Relaxed point defects in CaZrO3 (Pnma)

Each is one defect in a periodic cell, named by the atoms that it adds and removes. Nearby atoms may have rearranged, and its site needn't be the most stable one. Unless it was free, the lattice is the bulk crystal's, which may come from another functional.

One interstitial Cl atom (Ca16ClO48Zr16, charge -1), loosely relaxed in r2SCAN:
81
Lattice="0 0 11.1571 -5.7707 -8.013 5.5785 5.7707 -8.013 5.5785" pbc="T T T"
Ca -0.141 -1.871 2.836
O -0.781 -3.926 3.504
O 1.471 -3.264 4.143
O -0.251 -6.017 5.142
Cl -2.534 -3.565 5.261
Zr 0.027 -3.974 5.486
Zr 0.005 -8.032 5.628
Ca -2.619 -6.241 5.703
Ca 3.235 -5.938 5.737
O 0.155 -1.971 6.183
O -4.059 -7.73 6.702
O 1.738 -7.538 6.699
O 1.72 -4.423 6.693
O -1.153 -7.552 7.315
O 4.623 -7.574 7.263
O -1.056 -4.341 7.391
O -2.626 -10.009 7.768
O 3.151 -10.049 7.77
Ca 0.338 -5.955 8.21
Zr 2.893 -8.036 8.349
Zr -2.89 -11.977 8.444
Zr -2.866 -8.026 8.398
Ca -0.359 -2.102 8.435
Ca -0.267 -10.066 8.506
O -3.075 -6.018 8.934
O 2.699 -6.023 8.962
O 1.01 -11.81 9.263
O 1.211 -8.474 9.531
O -4.585 -8.338 9.536
O 1.161 -3.603 9.487
O 4.128 -8.422 9.984
O -1.743 -3.515 9.982
O -1.626 -11.563 10.061
O -1.736 -8.512 10.086
O -0.218 -6.051 10.443
O -0.233 -14.066 10.551
Zr 0.124 -12.034 11.128
Zr -0.078 -4.046 11.124
Ca -3.103 -10.047 11.177
Zr -0.079 -7.946 11.152
Ca -2.735 -6.042 11.172
Ca 3.158 -5.867 11.279
Ca 2.576 -9.277 11.356
O 0.32 -10.019 11.714
O 0.148 -2.046 11.712
O -4.08 -7.552 12.346
O 1.657 -7.449 12.329
O 1.601 -4.419 12.384
O 1.515 -12.78 12.481
O -1.428 -4.754 12.462
O -1.198 -12.462 12.794
O 4.475 -7.533 12.812
O -1.163 -7.654 12.876
O -2.616 -10.02 13.431
O 3.004 -9.941 13.487
Ca 0.255 -14.052 13.923
Zr 2.872 -12.024 13.881
Ca 0.105 -5.923 13.911
Zr -2.773 -4.035 13.896
Zr -2.87 -12.03 13.959
Ca -0.257 -10.016 13.968
Zr -2.907 -8.028 14.002
Zr 2.83 -7.896 14.083
O -3.057 -6.042 14.583
O 2.539 -5.942 14.671
O 1.159 -11.544 15.094
O -4.64 -8.535 15.058
O 1.09 -8.46 15.081
O -1.757 -11.578 15.674
O -1.789 -8.42 15.74
O 3.974 -8.427 15.694
O -0.232 -13.996 16.2
Ca 2.584 -10.077 16.632
Ca -3.25 -10.043 16.688
Zr 5.743 -8.029 16.717
Zr 0.004 -15.998 16.788
Zr -0.002 -11.995 16.759
O 0.255 -10.01 17.4
O 1.697 -12.487 17.843
O -1.233 -12.489 18.4
Ca 0.322 -13.908 19.454

One interstitial Cl atom (Ca16ClO48Zr16, charge +1), loosely relaxed in r2SCAN:
81
Lattice="0 0 11.1571 -5.7707 -8.013 5.5785 5.7707 -8.013 5.5785" pbc="T T T"
Ca -0.289 -1.996 2.861
O 1.102 -3.588 3.903
O -1.779 -3.451 4.503
O -0.304 -5.997 5.048
Ca -2.566 -6.581 5.449
Ca 3.218 -5.98 5.671
Zr 0.021 -4.026 5.662
O 0.222 -1.977 6.144
O 1.742 -7.52 6.659
O 1.742 -4.446 6.664
O -4.093 -7.58 6.751
O -1.172 -7.597 7.24
O 4.592 -7.556 7.213
O -0.93 -4.274 7.515
O -2.676 -10.015 7.794
O 3.118 -10.001 7.787
Zr 2.891 -7.986 8.332
Ca 0.311 -6.039 8.314
Ca -0.329 -9.953 8.425
Zr -2.886 -8 8.396
Ca -0.259 -2.02 8.422
Zr -2.794 -3.991 8.501
O 2.662 -5.988 8.949
O -3.061 -5.995 8.991
O 0.951 -11.689 9.222
O -4.607 -8.462 9.473
O 1.174 -8.419 9.461
O 1.228 -3.506 9.532
O 4.105 -8.337 9.988
O -1.793 -11.564 10.077
O -1.713 -8.474 10.063
O -1.733 -3.549 10.153
O -0.185 -14.016 10.558
O -0.227 -5.995 10.571
Ca -3.229 -10.009 11.045
Zr -0.084 -11.978 11.06
Zr 0.001 -0.015 11.139
Ca 2.654 -9.567 11.173
Zr -5.734 -7.975 11.16
Zr -0.01 -7.983 11.152
Ca 3.215 -5.985 11.225
Zr 0.034 -3.995 11.189
Ca -2.551 -5.988 11.259
Cl 2.633 -12.126 11.389
O 0.302 -10.021 11.675
O 0.262 -1.998 11.764
O -3.992 -7.577 12.212
O 1.791 -7.6 12.223
O 1.727 -4.491 12.277
O 1.377 -12.511 12.632
O -1.224 -12.511 12.758
O -1.104 -7.554 12.849
O 4.622 -7.554 12.829
O -1.144 -4.41 12.882
O -2.608 -10.022 13.283
O 3.119 -9.993 13.422
Ca 0.237 -14.1 13.877
Zr -2.86 -12.015 13.932
Zr -2.861 -8.061 13.861
Ca 0.266 -5.969 13.937
Zr 2.86 -4.001 13.935
Ca -0.206 -10.049 13.977
Zr 2.912 -7.972 13.984
O -3.07 -6.02 14.443
O 2.643 -5.996 14.568
O 1.153 -8.432 15.032
O -4.539 -8.443 15.075
O 1.26 -11.457 15.157
O -1.653 -11.53 15.564
O -1.707 -8.474 15.61
O 4.061 -8.467 15.634
O -0.197 -13.989 16.149
Ca -3.161 -10.061 16.645
Zr 0.019 -11.998 16.73
Ca 2.603 -10.006 16.669
Zr 0.07 -8.04 16.735
O 0.259 -9.994 17.363
O 1.761 -12.475 17.794
O -1.204 -12.466 18.378
Ca 0.306 -13.971 19.452
Zr 2.82 -12.002 19.469

One interstitial Cl atom (Ca16ClO48Zr16, charge +3), loosely relaxed in r2SCAN:
81
Lattice="0 0 11.1571 -5.7707 -8.013 5.5785 5.7707 -8.013 5.5785" pbc="T T T"
Zr 2.897 -4.024 2.836
Ca -0.295 -2.022 2.85
O 1.166 -3.539 3.889
O -1.721 -3.543 4.486
O -0.207 -5.987 4.985
Ca -2.537 -5.476 5.533
Cl -2.84 -7.99 5.613
Zr 5.643 -8.045 5.604
Zr 0.072 -3.958 5.578
Ca 3.2 -5.949 5.665
O 0.266 -1.987 6.209
O 1.7 -7.456 6.726
O 1.757 -4.427 6.68
O -1.589 -7.59 6.82
O -4.154 -7.447 6.801
O 4.619 -7.554 7.291
O -1.137 -4.431 7.257
O -2.676 -9.998 7.822
O 3.147 -9.99 7.766
Ca 0.379 -5.868 8.337
Ca -0.29 -10.116 8.439
Zr 2.885 -8.008 8.407
Zr -2.869 -3.998 8.394
Ca -0.266 -2.045 8.464
Zr -2.978 -8.056 8.554
O -3.1 -6.019 8.969
O 2.676 -6.001 8.95
O 1.105 -8.454 9.394
O 1.169 -11.659 9.454
O -4.665 -8.487 9.49
O 1.17 -3.625 9.467
O -1.732 -11.579 10.078
O -1.726 -8.436 10.06
O 4.011 -8.419 10.108
O -1.706 -3.573 10.063
O -0.238 -14.045 10.572
O -0.227 -6.012 10.556
Ca -3.157 -10.04 11.124
Ca 2.597 -10.008 11.129
Zr 0.06 -8.002 11.134
Zr 0.003 -12.026 11.15
Zr 5.74 -8.008 11.202
Ca -2.569 -5.978 11.218
Ca 3.217 -5.99 11.197
Zr -0.032 -4.037 11.174
O 0.233 -10.006 11.689
O 0.243 -2.017 11.743
O -3.99 -7.592 12.218
O 1.801 -7.595 12.214
O 1.767 -4.442 12.25
O 1.715 -12.351 12.303
O -1.138 -12.468 12.833
O -1.098 -7.559 12.835
O 4.707 -7.544 12.93
O -1.117 -4.446 12.864
O -2.616 -10.007 13.357
O 3.172 -10.007 13.375
Zr -2.835 -7.978 13.808
Ca 0.264 -13.966 13.926
Zr -2.837 -12.009 13.925
Zr 2.941 -8.001 13.909
Ca 0.315 -5.99 13.875
Ca -0.234 -10.06 13.959
O -3.052 -5.999 14.468
O 2.658 -6.017 14.549
O 1.177 -8.456 14.998
O 1.193 -11.545 15.07
O -4.375 -8.444 15.271
O -1.593 -8.561 15.547
O -1.67 -11.66 15.602
O 4.05 -8.52 15.631
O -0.188 -14.016 16.209
Zr 0.04 -11.992 16.749
Ca -3.221 -10.507 16.744
Ca 2.619 -10.09 16.657
Zr 0.207 -7.967 16.654
O 0.271 -9.955 17.336
O 1.783 -12.423 17.808
O -1.121 -12.368 18.448
Ca 0.333 -13.922 19.486
Zr 2.909 -11.98 19.479

One interstitial Cl atom (Ca16ClO48Zr16, atomic moments summing to 0.9 μB), loosely relaxed in r2SCAN:
81
Lattice="0 0 11.1571 -5.7707 -8.013 5.5785 5.7707 -8.013 5.5785" pbc="T T T"
Ca -0.103 -1.932 2.815
O 1.183 -3.612 3.869
O -1.645 -3.463 4.41
O -0.308 -6.01 5.042
Ca -2.572 -5.299 5.389
Zr -0.064 -8.015 5.621
Ca 3.163 -6.028 5.615
Zr 0.083 -3.949 5.58
Cl -3.253 -7.634 5.941
O 0.256 -2.031 6.258
O 1.684 -7.551 6.666
O 1.746 -4.494 6.656
O 4.403 -7.364 7.074
O -1.191 -4.435 7.212
O -4.787 -7.823 7.518
O -0.95 -7.788 7.501
O 3.224 -9.968 7.658
O -2.67 -10.034 7.773
Ca 0.303 -6.01 8.248
Zr 2.902 -7.985 8.312
Zr 2.887 -4.011 8.338
Ca -0.271 -9.949 8.437
Zr -2.874 -4.018 8.394
Zr -2.847 -8.029 8.485
Ca -0.325 -1.982 8.476
O -3.082 -6.034 8.99
O 2.649 -6.008 8.955
O 1.169 -3.553 9.427
O 1.315 -11.575 9.521
O 1.256 -8.51 9.513
O -4.392 -8.693 9.756
O 4.186 -8.441 9.934
O -1.67 -11.545 9.996
O -1.714 -3.535 10.049
O -1.682 -8.494 10.107
O -0.153 -14.003 10.549
O -0.216 -6.012 10.518
Ca 2.643 -9.893 11.042
Zr 0.014 -11.984 11.123
Ca -3.094 -10.043 11.12
Zr 0.018 -4.023 11.117
Zr -5.697 -8.034 11.189
Zr 0.043 -7.997 11.16
Ca 3.254 -6.005 11.199
Ca -2.542 -6.044 11.276
O 0.277 -1.997 11.627
O 0.285 -10.001 11.73
O 1.785 -7.548 12.224
O 1.814 -4.39 12.174
O -3.996 -7.533 12.292
O 1.648 -12.479 12.358
O -1.189 -12.399 12.767
O -1.115 -7.567 12.832
O 4.624 -7.593 12.831
O -1.074 -4.461 12.818
O -2.65 -10.027 13.36
O 3.09 -10.02 13.359
Zr -2.812 -3.904 13.819
Ca 0.187 -13.843 13.903
Zr 2.879 -8.007 13.924
Ca 0.269 -6.019 13.944
Ca -0.254 -10.007 13.998
Zr -2.868 -8.024 13.976
O -2.991 -5.962 14.416
O 2.64 -6.008 14.505
O -4.722 -8.352 14.891
O 1.163 -11.576 15.051
O 1.191 -8.438 15.087
O -1.564 -8.712 15.481
O -1.687 -11.721 15.603
O 4.044 -8.455 15.62
O -0.148 -14.054 16.173
Ca 2.548 -9.966 16.587
Ca -3.121 -10.281 16.653
Zr 5.705 -8.003 16.714
Zr 0.043 -12.031 16.754
O 0.256 -10.049 17.334
O 1.802 -12.442 17.792
O -1.11 -12.513 18.422
Ca 0.379 -14.088 19.45
Zr -2.838 -12.034 19.499

One interstitial Cl atom (Ca16ClO48Zr16, charge +2, atomic moments summing to 0.9 μB), loosely relaxed in r2SCAN:
81
Lattice="0 0 11.1571 -5.7707 -8.013 5.5785 5.7707 -8.013 5.5785" pbc="T T T"
Ca -0.269 -1.95 2.85
O 1.134 -3.566 3.885
O -1.66 -3.338 4.396
O -0.315 -5.979 5.036
Ca -2.616 -6.543 5.526
Zr 0.097 -4.018 5.602
Ca 3.209 -6.006 5.674
O 0.231 -1.988 6.157
O -4.086 -7.699 6.744
O 1.727 -7.529 6.668
O 1.753 -4.451 6.663
O 4.606 -7.545 7.242
O -1.171 -7.583 7.259
O -1.04 -4.307 7.417
O -2.638 -10.025 7.813
O 3.115 -10.003 7.77
Zr 2.896 -7.988 8.335
Ca 0.308 -6.038 8.309
Ca -0.299 -9.958 8.423
Zr -2.884 -8.019 8.411
Ca -0.294 -1.964 8.413
Zr -2.869 -3.984 8.512
O 2.642 -5.986 8.934
O -3.102 -6.008 8.981
O 1.028 -11.716 9.315
O -4.592 -8.47 9.502
O 1.188 -8.438 9.483
O 1.144 -3.541 9.455
O 4.101 -8.3 10.001
O -1.774 -11.565 10.098
O -1.705 -8.482 10.072
O -1.773 -3.598 10.142
O -0.226 -14.019 10.584
O -0.229 -6.013 10.564
Zr -0.112 -11.985 11.138
Ca -3.21 -9.986 11.068
Cl 2.845 -12.029 11.187
Ca 2.649 -9.488 11.206
Zr -5.732 -7.976 11.172
Zr -0.015 -7.987 11.159
Ca -2.561 -6 11.235
Ca 3.207 -5.985 11.197
Zr 0.033 -4.008 11.164
O 0.324 -10.037 11.708
O 0.214 -2.02 11.73
O -3.994 -7.562 12.229
O 1.776 -7.568 12.244
O 1.754 -4.447 12.25
O 1.618 -12.671 12.388
O -1.15 -12.462 12.847
O -1.106 -7.596 12.864
O 4.621 -7.603 12.855
O -1.134 -4.469 12.851
O -2.625 -10.021 13.322
O 3.081 -10.005 13.44
Zr -2.883 -4.01 13.825
Ca 0.273 -14.063 13.895
Zr -2.875 -8.044 13.894
Ca 0.271 -6.011 13.926
Zr 2.883 -4.004 13.934
Zr -2.879 -12.002 13.966
Ca -0.257 -9.994 13.982
Zr 2.895 -7.965 14.003
O -3.061 -6.007 14.46
O 2.638 -5.99 14.573
O 1.128 -8.415 15.035
O 1.15 -11.53 15.061
O -4.593 -8.407 15.053
O -1.742 -11.567 15.648
O -1.748 -8.453 15.648
O 4.022 -8.461 15.66
O -0.201 -13.988 16.175
Zr -0.018 -11.999 16.74
Ca -3.193 -10.026 16.7
Ca 2.582 -10.003 16.674
Zr 0.041 -8.024 16.739
Zr 5.746 -8.028 16.729
O 0.25 -9.996 17.338
O 1.778 -12.421 17.775
O -1.134 -12.457 18.453
Ca 0.314 -14.028 19.49

One interstitial Mg atom (Ca16MgO48Zr16, charge +2), loosely relaxed in r2SCAN:
81
Lattice="0 0 11.1571 -5.7707 -8.013 5.5785 5.7707 -8.013 5.5785" pbc="T T T"
Zr -2.891 -4.03 2.831
Ca -0.34 -2.009 2.939
O 1.184 -3.501 3.892
O -1.657 -3.59 4.489
O 0.006 -6.01 5.064
Mg -4.287 -6.01 5.177
Ca 3.096 -6.01 5.636
Zr 0.109 -3.93 5.586
Ca -2.032 -6.009 5.948
O 0.299 -1.967 6.192
O -4.028 -7.449 6.553
O 1.793 -7.614 6.706
O 1.791 -4.408 6.707
O -1.083 -7.592 7.284
O 4.627 -7.6 7.336
O -1.084 -4.426 7.284
O -2.651 -9.998 7.717
O 3.085 -10.057 7.852
Zr -2.899 -8.03 8.347
Ca 0.338 -6.01 8.326
Ca -0.291 -10.012 8.433
Zr 2.877 -8.024 8.426
Zr 2.876 -3.996 8.426
Ca -0.29 -2.006 8.434
O -3.083 -6.01 8.867
O 2.645 -6.01 8.997
O 1.151 -8.491 9.517
O -4.615 -8.421 9.45
O 1.151 -3.529 9.517
O 1.124 -11.649 9.552
O -1.766 -11.475 10.048
O -1.748 -8.437 10.032
O -1.748 -3.583 10.031
O 4.053 -8.51 10.081
O -0.37 -14.022 10.579
O -0.249 -6.01 10.555
Ca 2.574 -10.074 11.049
Ca -3.17 -9.93 11.129
Zr -0.173 -11.855 11.214
Zr -0.024 -7.978 11.171
Ca -2.626 -6.009 11.19
Zr -0.025 -4.041 11.17
Ca 3.162 -6.008 11.269
O 0.203 -9.98 11.83
O 0.202 -2.039 11.829
O 1.742 -12.583 12.131
O -4.07 -7.514 12.322
O 1.681 -7.534 12.288
O 1.679 -4.485 12.288
O 4.58 -7.575 12.821
O -1.217 -7.511 12.839
O -1.217 -4.51 12.839
O -1.144 -12.431 12.914
O 3.121 -10.034 13.296
O -2.687 -9.977 13.429
Ca 0.296 -14.022 13.89
Zr 2.871 -12.002 13.925
Zr 2.857 -8.033 13.916
Ca 0.296 -6.011 13.894
Zr 2.857 -3.985 13.915
Zr -2.891 -7.99 13.989
Ca -0.341 -10.008 14.097
O 2.683 -6.009 14.51
O -3.139 -6.01 14.802
O 1.156 -11.61 15.029
O 1.182 -8.517 15.048
O -4.648 -8.383 15.131
O 4.003 -8.556 15.628
O -1.659 -8.43 15.647
O -1.718 -11.523 15.658
O -0.243 -14.023 16.156
Ca -3.197 -9.961 16.627
Zr -0.005 -16.013 16.733
Zr -0.006 -12.032 16.732
Ca 2.601 -10.103 16.709
Zr 0.109 -8.089 16.742
Zr 5.597 -8.178 16.792
O 0.298 -10.052 17.348
O 1.699 -12.519 17.901
O -1.191 -12.458 18.399
Ca 0.168 -14.023 19.351

One interstitial Mg atom (Ca16MgO48Zr16), loosely relaxed in r2SCAN:
81
Lattice="0 0 11.1571 -5.7707 -8.013 5.5785 5.7707 -8.013 5.5785" pbc="T T T"
Zr -2.86 -3.978 2.794
Ca -0.276 -2.043 2.87
O 1.017 -3.762 3.842
O -1.78 -3.416 4.474
O -0.064 -6.215 5.035
Ca -3.706 -5.222 5.447
Zr -5.704 -7.977 5.596
Mg -1.89 -6.849 5.648
Ca 3.096 -5.954 5.609
Zr -0.159 -4.105 5.601
Zr 0.034 -0.067 5.588
O 0.271 -2.056 6.131
O -3.751 -7.406 6.451
O 1.882 -7.573 6.671
O -1.729 -5.023 6.733
O 1.486 -4.541 6.856
O -1.033 -7.801 7.233
O 4.765 -7.597 7.347
O -2.73 -10.023 7.748
O 3.143 -10.008 7.775
Ca 0.313 -6.161 8.208
Zr -2.9 -7.997 8.333
Zr -2.839 -4.044 8.327
Zr 2.977 -8.008 8.388
Zr 2.826 -4.013 8.389
Ca -0.22 -1.902 8.44
Ca -0.352 -9.986 8.472
O -3.162 -6.033 8.965
O 2.655 -6.024 9.014
O -4.578 -8.505 9.444
O 1.174 -8.44 9.439
O 1.26 -3.38 9.54
O 1.17 -11.599 9.613
O -1.558 -3.489 9.905
O -1.899 -11.489 10.021
O -1.72 -8.388 10
O 4.052 -8.439 10.097
O -0.233 -5.952 10.467
O -0.16 -13.953 10.623
Ca -3.204 -9.894 11.105
Ca 2.512 -9.894 11.066
Zr 0.015 -7.906 11.126
Zr 0.038 -3.983 11.113
Zr -0.29 -11.822 11.218
Ca -2.606 -6.045 11.213
Ca 3.25 -6.033 11.251
O 0.065 -9.887 11.722
O 0.303 -1.953 11.764
O 1.791 -7.627 12.209
O 1.762 -4.482 12.184
O -3.957 -7.668 12.256
O -1.42 -12.627 12.727
O 1.242 -12.114 12.693
O -1.145 -7.416 12.779
O -1.174 -4.36 12.769
O 4.696 -7.621 12.875
O 3.213 -10.057 13.27
O -2.545 -10.037 13.366
Zr -2.768 -8.027 13.949
Zr 2.937 -8.045 13.915
Ca 0.231 -5.913 13.941
Zr 2.802 -4.011 13.91
Ca 0.19 -13.897 13.962
Ca -0.136 -10.218 14.043
O 2.65 -6.062 14.489
O -2.801 -6.059 14.735
O -4.533 -8.373 15.04
O 1.331 -8.715 15.052
O 1.389 -11.604 15.319
O -1.578 -11.635 15.568
O 4.15 -8.43 15.615
O -1.558 -8.537 15.653
O -0.176 -14.067 16.211
Ca -3.117 -10.059 16.619
Ca 2.798 -10.1 16.618
Zr 0.307 -8.238 16.731
Zr 0.072 -12.08 16.829
O 0.414 -10.129 17.476
O 1.693 -12.702 18.026
O -1.172 -12.499 18.472
Ca 0.287 -14.073 19.469

One interstitial Mg atom (Ca16MgO48Zr16, charge +1, atomic moments summing to 0.7 μB), loosely relaxed in r2SCAN:
81
Lattice="0 0 11.1571 -5.7707 -8.013 5.5785 5.7707 -8.013 5.5785" pbc="T T T"
Ca -0.283 -2.046 2.856
O 1.002 -3.783 3.827
O -1.78 -3.456 4.466
O -0.078 -6.197 5.024
Ca -3.696 -5.21 5.441
Zr -5.702 -7.973 5.601
Ca 3.102 -5.94 5.61
Zr -0.13 -4.094 5.562
Zr 0.031 -0.062 5.577
Mg -1.888 -6.843 5.662
O 0.244 -2.086 6.148
O -3.742 -7.393 6.456
O 1.883 -7.572 6.662
O -1.653 -4.942 6.824
O 1.482 -4.53 6.853
O -1.033 -7.797 7.229
O 4.765 -7.597 7.35
O -2.728 -10.03 7.744
O 3.145 -10.01 7.768
Ca 0.314 -6.168 8.211
Zr -2.905 -7.998 8.344
Zr 2.899 -11.987 8.352
Zr 2.976 -8.009 8.386
Zr -2.869 -4.04 8.351
Zr 2.823 -4.015 8.393
Ca -0.339 -9.965 8.468
Ca -0.212 -1.879 8.46
O -3.188 -6.039 8.967
O 2.658 -6.023 9.003
O 1.181 -8.431 9.437
O -4.571 -8.541 9.461
O 1.254 -3.376 9.545
O 1.171 -11.597 9.594
O -1.564 -3.515 9.885
O -1.921 -11.507 10.032
O -1.716 -8.387 9.991
O 4.059 -8.458 10.088
O -0.223 -5.952 10.464
O -0.15 -13.953 10.63
Ca -3.185 -9.892 11.127
Ca 2.521 -9.905 11.078
Zr 0.016 -7.91 11.127
Zr 0.046 -3.989 11.118
Zr -0.282 -11.821 11.208
Ca -2.6 -6.052 11.215
Ca 3.237 -6.035 11.242
O 0.071 -9.882 11.714
O 0.298 -1.956 11.76
O 1.791 -7.633 12.222
O 1.737 -4.509 12.206
O -3.965 -7.686 12.255
O -1.415 -12.6 12.737
O 1.249 -12.107 12.694
O -1.151 -7.42 12.774
O -1.182 -4.372 12.761
O 4.698 -7.631 12.866
O 3.234 -10.065 13.291
O -2.552 -10.03 13.388
Zr -2.771 -8.021 13.948
Zr 2.945 -8.043 13.917
Ca 0.25 -5.928 13.906
Zr 2.819 -4.011 13.901
Ca 0.169 -13.883 13.953
Ca -0.152 -10.209 14.035
O 2.658 -6.065 14.491
O -2.826 -6.051 14.716
O -4.529 -8.367 15.047
O 1.336 -8.719 15.06
O 1.361 -11.602 15.311
O -1.592 -11.637 15.581
O 4.162 -8.434 15.611
O -1.555 -8.517 15.656
O -0.185 -14.077 16.21
Ca 2.812 -10.096 16.62
Ca -3.115 -10.045 16.613
Zr 0.309 -8.235 16.726
Zr 0.059 -12.079 16.83
O 0.419 -10.124 17.467
O 1.683 -12.705 18.01
O -1.178 -12.505 18.469
Ca 0.286 -14.077 19.474

One interstitial Be atom (BeCa16O48Zr16), loosely relaxed in r2SCAN:
81
Lattice="0 0 11.1571 -5.7707 -8.013 5.5785 5.7707 -8.013 5.5785" pbc="T T T"
Zr -2.849 -3.978 2.8
Ca -0.28 -2.077 2.917
O 1.133 -3.71 3.846
O -1.698 -3.478 4.439
O -0.892 -5.999 4.886
Ca -3.177 -6.036 5.405
Zr 0.058 -7.931 5.581
Zr 0.063 -4.078 5.576
Zr 0.016 -0.037 5.591
Ca 3.209 -6.01 5.693
O 0.188 -2.053 6.198
Be -0.896 -5.999 6.538
O 1.92 -7.782 6.582
O 1.926 -4.236 6.582
O -4.112 -7.597 6.771
O -1.292 -7.363 7.214
O -1.257 -4.625 7.232
O 4.626 -7.527 7.253
O -2.615 -9.997 7.807
O 3.201 -10.029 7.763
Zr 2.924 -8.054 8.341
Zr -2.911 -7.999 8.435
Ca -0.284 -10.044 8.474
Ca 0.486 -6.004 8.517
Ca -0.288 -2 8.474
O 2.743 -6.011 8.917
O -3.185 -6.011 9.071
O 1.124 -8.367 9.41
O 1.13 -3.664 9.413
O 1.221 -11.55 9.533
O -4.611 -8.546 9.493
O -1.69 -11.565 10.039
O -1.693 -8.488 10.053
O 4.057 -8.464 10.057
O -1.692 -3.542 10.054
O -0.044 -14.029 10.588
O -0.246 -6.015 10.652
Ca -3.184 -10.045 11.12
Ca 2.652 -10.031 11.118
Zr -0.013 -11.977 11.193
Zr 0.017 -8.023 11.18
Ca 3.231 -6.013 11.192
Zr 0.019 -4.005 11.182
Zr -0.024 -0.054 11.187
Ca -2.584 -6.007 11.329
O 0.273 -10.003 11.78
O 0.268 -2.026 11.777
O -4.004 -7.668 12.214
O 1.788 -7.577 12.222
O 1.789 -4.45 12.226
O 1.676 -12.461 12.343
O -1.136 -12.516 12.836
O -1.125 -7.563 12.86
O 4.639 -7.577 12.852
O -1.123 -4.468 12.861
O -2.568 -10.007 13.338
O 3.152 -10.036 13.385
Ca 0.268 -14.037 13.893
Zr -2.838 -11.983 13.922
Zr -2.858 -8.047 13.949
Zr 2.906 -8.005 13.928
Ca 0.265 -6.018 13.927
Zr 2.858 -12.04 14.012
Ca -0.28 -9.932 14.078
O -3.238 -6.012 14.315
O 2.727 -6.009 14.549
O 1.118 -8.284 14.999
O 1.169 -11.472 15.075
O -4.557 -8.491 15.107
O -1.708 -11.559 15.633
O -1.713 -8.524 15.6
O 4.069 -8.479 15.615
O -0.197 -14.02 16.191
Zr 0.018 -11.981 16.745
Ca -3.12 -10.003 16.697
Ca 2.583 -9.998 16.703
O 0.183 -9.959 17.353
O 1.77 -12.355 17.797
O -1.123 -12.445 18.433
Ca 0.257 -14.021 19.431
Zr -2.861 -12.032 19.507
